Relaxed structures: Ba0.5Ca0.5Hf0.25Sn0.75O3/KNbO3 on KTa0.5Nb0.5O3(001)

Each layer is strained to the substrate's lattice, and an alloy is one ordered cell. In a superlattice, the layers' middles were held while the interfaces relaxed.

Bulk Ba0.5Ca0.5Hf0.25Sn0.75O3, strained in its (001) plane, started from a⁻a⁻c⁻ tilts (Ba0.5Ca0.5Hf0.25Sn0.75O3), relaxed in r2SCAN:
{"group": "P-1", "cell": {"a": 5.647, "b": 5.647, "c": 8.268, "alpha": 90.03, "beta": 90.1, "gamma": 90.0}, "sites": [["Ba", "2i", 0.0141, 0.5094, 0.2511], ["Ca", "2i", 0.4817, 0.9897, 0.7473], ["Hf", "1a", 0, 0, 0], ["O", "2i", 0.0548, 0.9692, 0.7491], ["O", "2i", 0.2148, 0.2875, 0.996], ["O", "2i", 0.2154, 0.2848, 0.5057], ["O", "2i", 0.2967, 0.7966, 0.4549], ["O", "2i", 0.2976, 0.7946, 0.0441], ["O", "2i", 0.4746, 0.5684, 0.7487], ["Sn", "1b", 0, 0, 0.5], ["Sn", "1e", 0.5, 0.5, 0], ["Sn", "1h", 0.5, 0.5, 0.5]]}

Bulk KNbO3, strained in its (001) plane, started from a⁻a⁻c⁻ tilts (KNbO3), relaxed in r2SCAN:
{"group": "P4/mmm", "cell": {"a": 3.993, "c": 3.997}, "sites": [["K", "1d", 0.5, 0.5, 0.5], ["Nb", "1a", 0, 0, 0], ["O", "1b", 0, 0, 0.5], ["O", "2f", 0, 0.5, 0]]}

A superlattice of the two layers (5 Ba, 6 Ca, 3 Hf, 13 K, 13 Nb, 72 O and 8 Sn atoms), relaxed in r2SCAN:
120
Lattice="5.647 0 0 0 5.647 0 -0.0117 0.0401 48.7219" pbc="T T T"
Hf 0.003 5.641 0.034
O 4.348 1.602 0.205
O 1.29 4.059 0.169
O 4.111 4.291 0.194
O 0.136 0.264 2.105
Ca 0.099 2.72 2.085
O 2.555 2.713 2.081
Ba 2.844 5.62 2.078
O 4.537 3.945 3.784
O 4.027 1.197 4.119
Sn 2.845 2.834 4.142
Sn 5.645 5.641 4.147
O 1.632 4.445 4.169
O 1.148 1.69 4.465
Ba 2.765 0.09 6.199
Ca 5.589 2.93 6.167
O 3.206 2.978 6.196
O 5.482 5.343 6.198
O 1.156 1.694 7.904
O 1.619 4.448 8.236
Hf 5.643 0.015 8.268
O 4.019 1.228 8.301
Sn 2.819 2.838 8.268
O 4.483 3.982 8.633
O 0.168 0.328 10.343
O 2.433 2.698 10.346
Ba 2.871 5.586 10.345
Ca 0.053 2.739 10.358
O 4.492 3.993 12.03
Sn 5.641 0.022 12.403
O 4.033 1.239 12.357
Sn 2.817 2.845 12.403
O 1.601 4.452 12.449
O 1.143 1.697 12.776
Ca 5.582 2.952 14.448
Ba 2.763 0.105 14.46
O 3.201 2.993 14.46
O 5.466 5.363 14.462
O 1.147 1.718 16.181
Hf 5.636 0.036 16.546
Sn 2.817 2.858 16.545
O 1.623 4.478 16.529
O 4.002 1.236 16.572
O 4.483 3.997 16.923
O 0.135 0.35 18.628
O 2.446 2.715 18.628
Ca 0.053 2.775 18.679
Ba 2.87 5.611 18.657
O 4.481 4.006 20.424
Sn 5.635 0.066 20.691
O 4.029 1.288 20.704
Sn 2.769 2.858 20.689
O 1.562 4.465 20.713
O 1.081 1.761 21.005
Ca 5.46 2.986 22.559
K 2.747 0.08 22.716
O 3.055 2.981 22.771
O 5.528 5.446 22.764
O 1.404 1.483 24.575
Nb 5.52 0.036 24.706
O 4.289 1.473 24.672
Nb 2.71 2.879 24.7
O 1.426 4.266 24.694
O 4.269 4.257 24.829
K 2.815 0.039 26.72
O 0.023 0.071 26.719
O 2.785 2.815 26.712
K -0.005 2.859 26.728
Nb 0.108 0.039 28.721
O 1.367 1.449 28.746
O 4.189 1.446 28.723
Nb 2.927 2.857 28.72
O 1.366 4.271 28.719
O 4.187 4.271 28.697
K 2.839 0.037 30.736
O 5.621 0.032 30.728
K 0.014 2.863 30.737
O 2.808 2.867 30.726
Nb 5.635 0.04 32.732
O 1.4 1.452 32.732
O 4.224 1.452 32.732
Nb 2.812 2.864 32.732
O 1.4 4.275 32.732
O 4.224 4.275 32.732
K 2.812 0.04 34.731
O 5.635 0.04 34.731
O 2.812 2.864 34.731
K 5.635 2.864 34.731
Nb 5.635 0.04 36.729
O 1.4 1.452 36.73
O 4.224 1.452 36.729
Nb 2.812 2.864 36.729
O 1.4 4.275 36.73
O 4.224 4.275 36.729
K 2.812 0.04 38.728
O 5.635 0.04 38.728
O 2.812 2.864 38.728
K 5.635 2.864 38.728
Nb 5.635 0.154 40.743
O 1.403 1.418 40.721
O 4.216 1.418 40.726
Nb 2.81 2.972 40.709
O 1.399 4.235 40.726
O 4.22 4.235 40.731
O -0.007 0.05 42.71
K 2.807 0.037 42.719
O 2.8 2.856 42.733
K 5.632 2.864 42.722
O 1.4 1.493 44.745
O 4.216 1.49 44.721
Nb 2.81 2.753 44.692
O 1.403 4.309 44.727
O 4.218 4.304 44.693
Nb 5.628 5.569 44.75
O 5.586 0.042 46.682
K -0.011 2.829 46.733
K 2.811 5.649 46.697
O 2.844 2.914 46.757
O 1.575 1.339 48.665
Nb 2.799 2.84 48.711
